Relaxed structures: amorphous Hf50Si23Lu16Al11 oxide

A learned potential made each cell by melting and quenching, and DFT then relaxed it at 0 K.

A cell of the glass, with its volume free (Al4Hf18Lu6O67Si8), relaxed in r2SCAN+rVV10:
103
Lattice="11.1263 0 0 0 11.1263 0 0 0 11.1263" pbc="T T T"
O 8.041 0.373 0.245
O 4.013 3.487 0.203
Si 9.649 11.059 0.305
Si 3.025 6.846 0.546
O 1.431 2.134 0.621
Al 8.369 8.386 0.583
O 9.75 9.481 0.723
Hf 6.007 10.8 0.748
O 2.222 8.253 0.908
Si 2.758 9.782 1.015
O 6.413 3.102 1.276
O 9.051 7.029 1.396
O 4.346 9.819 1.421
O 10.218 0.905 1.453
O 7.061 9.209 1.46
O 9.475 3.883 1.733
Lu 8.438 2.103 1.761
O 3.074 6.075 1.983
O 5.537 0.84 2.265
O 2.149 10.58 2.291
Lu 0.862 1.133 2.688
Hf 8.765 5.416 2.653
Lu 10.419 8.255 2.691
O 7.013 6.431 2.938
Hf 5.602 2.642 3.292
Hf 6.731 8.427 3.271
O 7.915 1.045 3.464
O 3.682 2.086 3.531
O 10.843 10.269 3.47
O 4.921 7.494 3.575
Lu 3.896 10.986 3.615
O 1.125 7.875 3.654
O 1.129 3.134 3.772
O 10.028 6.336 3.782
Hf 2.9 6.957 3.762
O 7.331 4.138 3.875
O 4.535 4.404 3.947
O 8.637 8.931 3.886
O 10.405 1.608 4.185
O 5.844 9.946 4.289
Hf 5.889 5.771 4.531
O 3.107 8.992 4.52
Hf 9.218 11.112 4.598
O 1.964 5.454 4.69
O 1.943 0.332 4.788
Si 11.068 2.872 4.899
Hf 2.861 3.526 4.893
Hf 1.03 9.582 4.941
O 6.125 2.138 5.152
O 9.866 3.931 5.195
O 6.748 7.586 5.339
Lu 0.077 6.138 5.632
Hf 4.821 8.724 5.647
O 4.154 6.675 5.696
O 10.69 8.231 5.669
Hf 7.909 3.342 5.773
Hf 8.675 8.184 5.937
O 7.914 10.155 6
O 10.653 10.717 6.007
O 4.409 10.887 5.97
Hf 6.427 0.384 6.142
O 8.345 1.475 6.17
O 0.887 2.715 6.224
O 6.206 4.648 6.231
O 3.51 2.259 6.26
O 9.09 6.301 6.53
Hf 2.625 0.618 6.729
O 2.075 9.631 6.826
O 2.703 4.472 6.953
Al 3.244 6.087 7.11
O 1.78 7.08 7.134
O 5.41 8.925 7.487
Al 1.293 3.724 7.648
O 11.105 4.846 7.631
O 8.158 4.094 7.734
Al 9.469 5.275 7.934
O 8.811 8.682 7.947
O 6.065 0.785 8.049
Si 1.802 8.493 7.997
Lu 10.361 10.405 8.046
O 0.987 0.694 8.053
Hf 6.234 4.972 8.188
O 4.505 6.082 8.345
O 6.86 6.833 8.453
O 0.44 8.873 8.722
O 3.472 0.769 8.808
O 3.113 8.397 8.932
Si 8.258 7.541 8.965
Si 5.009 0.461 9.211
Hf 5.017 8.021 9.222
O 1.674 3.093 9.288
O 9.244 6.33 9.312
O 6.112 3.81 9.781
Hf 1.474 0.97 9.939
O 5.3 10.15 9.977
O 10.532 0.268 10.093
O 7.596 8.347 10.197
O 5.422 1.389 10.588
O 2.085 5.832 10.785
O 2.318 10.595 10.836
Si 5.527 3.013 11.034
O 4.462 7.202 11.018
Hf 2.156 3.873 11.052

A cell of the glass, with its volume free (Al4Hf17Lu6O65Si8), relaxed in r2SCAN+rVV10:
100
Lattice="10.8765 0 0 0 10.8765 0 0 0 10.8765" pbc="T T T"
O 0.877 8.778 0.053
O 2.394 0.148 0.191
O 3.486 4.079 0.498
O 1.614 6.213 0.52
Si 0.897 10.392 0.467
Si 8.461 7.117 0.704
O 8.607 8.723 0.756
O 8.491 3.61 0.872
O 0.485 3.752 1.027
Si 1.631 7.75 1.072
Hf 4.229 10.209 1.069
O 9.727 6.234 1.158
O 5.407 0.942 1.446
O 2.976 8.574 1.528
Lu 7.487 0.378 1.628
O 5.638 8.817 1.642
Al 9.9 2.942 1.652
O 4.645 6.176 1.711
O 7.192 6.625 1.736
Si 3.828 4.773 1.889
O 9.517 1.271 2.008
O 0.716 10.406 2.085
Lu 6.933 4.215 2.231
Si 5.731 7.295 2.196
Hf 0.342 5.542 2.336
O 0.922 7.537 2.532
O 4.863 3.706 2.571
O 2.459 4.894 2.761
O 3.537 0.157 2.854
O 7.053 2.114 2.992
O 9.879 4.016 3.059
Hf 4.772 1.759 3.337
Lu 2.193 9.479 3.538
Hf 10.157 10.872 3.53
O 8.021 10.484 3.659
O 5.83 7.269 3.804
O 9.249 6.582 3.947
O 10.026 9 4.116
O 7.371 4.629 4.264
Al 9.119 4.891 4.353
O 0.642 5.56 4.441
Lu 7.863 8.303 4.405
O 5.708 0.254 4.494
O 3.384 2.607 4.641
O 1.029 0.054 4.664
Hf 7.554 1.382 4.802
Hf 2.501 4.487 4.816
O 9.597 1.265 5.013
O 1.842 7.966 5.034
O 4.129 5.539 5.064
Hf 10.756 7.433 5.109
O 5.93 2.67 5.169
O 3.589 9.845 5.443
O 0.886 3.156 5.496
Al 5.123 6.956 5.538
Si 5.171 10.099 5.639
O 5.976 8.728 5.698
O 9.177 4.344 5.989
Hf 0.762 1.36 6.126
Hf 6.948 4.299 6.299
O 8.734 7.913 6.263
O 6.516 6.313 6.437
Lu 4.449 2.172 6.631
O 7.73 2.268 6.722
O 2.041 4.932 6.796
Hf 2.453 8.789 6.816
O 0.339 8.794 6.861
O 5.404 0.116 6.985
Hf 0.025 4.3 7.04
O 10.611 6.334 6.965
O 3.916 7.342 6.957
O 2.455 1.489 7.199
O 10.33 2.12 7.522
O 5.254 3.936 7.583
Al 2.932 6.09 7.757
Si 8.761 1.755 7.899
Hf 7.855 7.152 7.868
Si 0.137 7.583 7.945
O 8.42 0.179 8.042
O 7.899 5.061 8.037
O 1.701 7.291 8.326
O 2.273 10.066 8.265
O 6.988 8.786 8.65
O 4.839 1.695 8.902
O 9.753 7.866 8.88
Hf 6.253 10.609 8.887
O 0.099 4.494 9.027
Hf 2.999 0.757 9.167
O 8.392 2.584 9.211
O 3.304 5.231 9.187
Hf 4.548 3.659 9.533
O 2.52 2.706 9.598
Lu 9.135 9.779 9.775
Hf 8.021 4.377 9.939
O 4.563 10.253 9.919
O 7.965 6.489 10.138
Hf 1.603 4.369 10.318
O 7.399 0.07 10.439
O 10.677 0.196 10.413
O 6.166 4.166 10.586

A cell of the glass, with its volume free (Al3Hf18Lu5O64Si8), relaxed in r2SCAN+rVV10:
98
Lattice="10.5977 0 0 0 10.5977 0 0 0 10.5977" pbc="T T T"
Hf 9.861 4.09 0.128
Hf 1.623 1.557 0.318
Lu 2.755 6.203 0.267
O 2.494 10.337 0.311
Si 5.533 9.544 0.52
O 5.36 2.401 0.564
O 7.019 10.224 0.611
O 4.68 5.339 1.017
O 5.754 8.015 1.102
O 7.685 6.118 1.219
O 9.997 9.16 1.228
Lu 8.01 8.314 1.436
Lu 7.208 1.542 1.523
O 0.667 3.086 1.548
O 3.099 3.089 1.497
O 2.038 8.061 1.519
O 4.665 10.315 1.628
Al 4.921 3.749 1.733
O 9.249 4.239 2.126
O 1.135 0.465 2.215
O 6.731 3.757 2.176
Si 7.781 4.952 2.31
O 1.924 5.379 2.26
Si 1.969 3.779 2.409
Hf 2.896 9.947 2.424
O 9.16 1.274 2.525
O 7.966 9.717 3.082
Hf 10.075 10.038 3.108
Hf 1.151 7.101 3.172
O 9.824 7.872 3.319
Hf 10.173 2.69 3.4
O 4.545 3.503 3.538
O 5.999 1.164 3.588
O 3.306 0.994 3.684
O 7.818 5.573 3.816
O 1.538 3.278 3.909
Si 4.614 1.909 3.993
O 1.732 9.041 3.977
O 4.564 9.063 4.07
Hf 6.474 9.783 4.429
O 0.084 5.899 4.511
O 2.574 6.695 4.484
O 0.054 1.03 4.674
O 9.173 3.5 4.867
O 7.202 7.963 5.007
Si 7.95 4.516 5.057
O 6.64 3.613 5.254
Hf 9.248 7.386 5.316
O 9.837 9.384 5.287
Hf 3.295 8.341 5.446
O 8.085 0.665 5.487
Al 4.891 4.155 5.512
Lu 2.136 1.305 5.623
O 4.462 2.203 5.603
Si 9.612 0.321 5.814
O 5.373 5.928 5.801
Hf 1.527 5.573 5.946
O 3.28 4.612 6.133
O 8.173 5.559 6.298
O 5.872 10.386 6.267
Al 6.501 7.232 6.518
Lu 6.539 1.808 6.572
O 2.952 10.082 6.581
O 0.024 6.963 6.756
O 4.912 8.146 6.908
O 2.635 6.997 6.953
O 1.874 2.572 7.146
O 10.29 0.751 7.186
O 8.077 8.048 7.248
O 5.477 3.865 7.506
Hf 4.236 5.931 7.604
O 8.122 2.672 7.821
O 1.013 4.816 7.829
Hf 4.621 10.048 7.78
Hf 7.457 4.575 8.132
O 6.332 6.326 8.129
O 5.273 1.317 8.32
Si 1.861 3.443 8.49
Hf 0.156 6.501 8.724
Si 8.359 8.698 8.708
O 8.163 10.319 8.689
Hf 9.31 1.311 8.889
O 3.189 4.472 8.956
O 9.07 5.249 9.197
O 9.919 8.386 9.152
Hf 4.782 2.956 9.333
O 2.843 2.194 9.449
O 0.519 2.955 9.49
O 4.267 6.791 9.466
O 1.669 7.6 9.478
O 4.938 9.481 9.626
O 6.411 4.416 9.817
O 7.532 7.913 9.859
O 0.232 0.427 9.957
Hf 6.017 6.429 10.318
O 8.682 2.394 10.543
O 0.672 5.494 10.52
Hf 0.891 9.131 10.505

A cell of the glass, with its volume free (Al4Hf18Lu6O67Si8), relaxed in r2SCAN+rVV10:
103
Lattice="10.9823 0 0 0 10.9823 0 0 0 10.9823" pbc="T T T"
Lu 7.465 3.668 0.168
Hf 3.73 7.352 0.217
O 0.804 10.587 0.323
O 6.728 1.448 0.478
O 9.944 8.766 0.523
Al 4.587 4.269 0.608
O 5.028 8.828 0.621
Hf 1.667 1.421 0.943
O 4.937 6.007 1.098
Hf 9.103 7.066 1.089
O 3.089 0.222 1.34
Hf 9.825 10.707 1.332
Hf 1.004 8.673 1.455
O 0.024 6.828 1.722
O 7.339 7.903 1.658
O 5.838 3.677 1.831
O 8.523 2.981 1.932
O 3.18 4.248 1.861
Si 5.975 8.79 1.906
O 10.945 1.27 2.036
Hf 1.552 5.467 1.976
O 2.557 7.318 1.951
O 10.955 4.154 2.252
Hf 6.767 1.312 2.492
O 8.512 5.552 2.52
O 8.374 0.045 2.659
Si 9.358 4.141 2.708
O 6.08 10.184 2.743
O 2.245 2.1 2.82
Lu 6.261 5.846 2.845
O 10.415 9.33 2.936
O 2.012 9.507 3.034
O 4.818 1.464 3.1
O 5.313 7.899 3.16
Hf 3.078 0.193 3.404
Hf 3.893 3.214 3.448
Lu 0.194 2.276 3.989
O 1.93 6.014 3.969
O 4.815 4.871 4.101
Lu 3.033 7.945 4.153
O 7.266 2.172 4.31
O 9.507 3.781 4.283
Hf 9.286 9.758 4.482
O 4.095 10.023 4.736
O 1.628 0.755 4.799
O 9.622 0.787 4.82
O 1.936 3.639 4.835
Hf 5.895 9.232 4.809
O 7.871 8.302 4.889
O 6.896 5.823 5.248
O 7.383 10.708 5.225
Si 8.098 1.173 5.324
O 3.88 2.216 5.426
Si 1.866 5.186 5.391
O 4.751 7.493 5.511
Lu 7.861 3.939 5.693
Al 5.085 5.425 5.769
O 10.58 9.46 6.127
O 3.281 5.43 6.214
O 0.566 5.694 6.19
O 2.12 8.017 6.159
Hf 1.98 1.852 6.369
O 0.224 2.573 6.441
O 5.692 3.731 6.493
O 8.189 2.016 6.664
Si 4.818 2.421 6.734
Hf 7.34 7.255 6.689
O 6.218 8.997 6.97
O 5.488 1.015 7.097
O 9.302 7.103 7.101
Hf 0.416 7.463 7.199
O 5.501 6.139 7.368
Hf 3.643 7.337 7.424
Si 0.078 10.422 7.403
O 1.593 0.196 7.47
O 8.662 4.409 7.55
O 3.549 2.58 7.919
O 9.992 0.421 7.99
Lu 9.803 2.565 8.102
Hf 5.36 10.385 8.202
O 2.025 6.523 8.279
O 3.625 9.231 8.327
O 0.611 9.248 8.453
Hf 9.228 5.784 8.825
O 7.386 6.755 8.799
Al 5.848 5.931 9.095
O 10.873 4.335 9.189
O 10.814 6.903 9.214
O 3.983 0.467 9.403
O 4.433 6.916 9.398
O 6.82 10.777 9.389
Si 3.371 1.973 9.487
O 8.03 2.372 9.513
Al 1.077 5.643 9.499
Hf 2.107 10.217 9.478
O 1.812 1.514 9.803
O 5.767 4.528 10.124
Si 7.633 0.93 10.177
O 9.008 0.333 10.693
O 3.737 2.923 10.702
O 2.193 8.62 10.703
O 8.679 5.556 10.812
O 2.061 5.685 10.948

A cell of the glass, with its volume free (Al5Hf17Lu5O65Si8), relaxed in r2SCAN+rVV10:
100
Lattice="10.9916 0 0 0 10.9916 0 0 0 10.9916" pbc="T T T"
O 2.947 9.914 0.133
O 9.939 1.309 0.175
Si 2.162 6.452 0.434
O 7.229 2.869 0.611
O 2.005 4.84 0.582
O 1.771 2.093 0.679
O 8.167 7.876 0.685
O 4.521 2.61 0.823
O 0.756 7.175 0.845
Hf 5.826 4.316 0.874
O 6.993 10.248 0.867
Hf 6.305 1.07 1.235
O 5.45 8.199 1.316
Si 6.989 8.754 1.412
Hf 10.879 8.737 1.511
O 3.175 7.146 1.588
Si 9.718 0.948 1.739
Hf 2.826 3.459 1.775
Hf 3.624 9.193 1.77
O 4.22 4.869 1.994
O 6.514 5.812 2.139
O 4.615 0.213 2.187
O 8.196 1.005 2.284
O 10.491 10.657 2.317
O 10.171 2.332 2.565
O 1.614 9.291 2.591
Hf 4.792 6.562 2.932
O 9.963 7.774 3.039
O 6.266 2.308 3.125
O 7.275 8.778 3.055
O 1.362 3.851 3.178
Si 0.489 2.581 3.547
Lu 7.974 6.597 3.543
Al 4.857 1.292 3.641
O 1.374 1.263 3.663
O 3.687 2.599 3.65
Hf 8.181 2.638 3.719
O 8.366 4.507 3.716
O 4.342 8.532 3.653
Hf 0.98 10.407 4.173
O 0.366 6.105 4.46
Si 10.521 7.445 4.55
O 4.161 5.405 4.586
O 6.18 7.017 4.648
O 5.57 0.173 4.737
Hf 5.975 9.265 4.65
O 10.645 2.899 4.909
Al 3.721 3.772 4.929
O 10.215 0.07 5.224
O 0.231 8.739 5.226
O 2.539 10.087 5.362
O 9.171 7.387 5.461
O 8.005 2.399 5.728
Hf 0.487 4.703 5.813
O 2.258 3.84 5.941
O 4.594 2.84 6.239
Lu 4.817 6.634 6.293
O 4.77 8.898 6.294
O 7.441 9.2 6.266
Si 3.147 9 6.412
Hf 9.573 9.506 6.414
O 2.743 7.406 6.469
Hf 10.029 1.775 6.638
O 1.127 1.26 6.918
Hf 6.534 3.182 6.927
O 10.168 3.828 7.092
O 5.739 4.994 7.297
O 0.42 5.948 7.344
O 8.98 0.183 7.394
Hf 2.776 2.397 7.381
Si 6.993 8.831 7.818
O 2.572 9.429 7.879
O 0.033 9.707 7.91
O 6.279 7.386 7.969
Al 1.612 10.882 8.087
O 7.866 4.167 8.245
O 6.44 1.84 8.324
O 3.268 0.821 8.407
Lu 1.37 7.587 8.405
O 6.114 10.058 8.41
Hf 9.821 5.323 8.598
O 8.475 8.894 8.598
O 10.083 1.868 8.718
Al 6.68 5.706 8.718
O 1.957 3.244 8.915
Si 6.443 0.429 9.166
O 8.21 6.343 9.357
O 10.509 7.059 9.413
Hf 9.852 10.82 9.351
O 0.948 0.493 9.63
O 7.934 0.531 9.812
Lu 8.339 2.727 9.815
O 2.555 6.848 9.922
Al 9.014 7.829 10.048
Hf 0.555 2.561 10.139
O 10.133 4.051 10.102
O 5.842 5.068 10.122
O 5.422 0.694 10.372
Lu 3.274 0.863 10.597
O 10.06 9.328 10.724
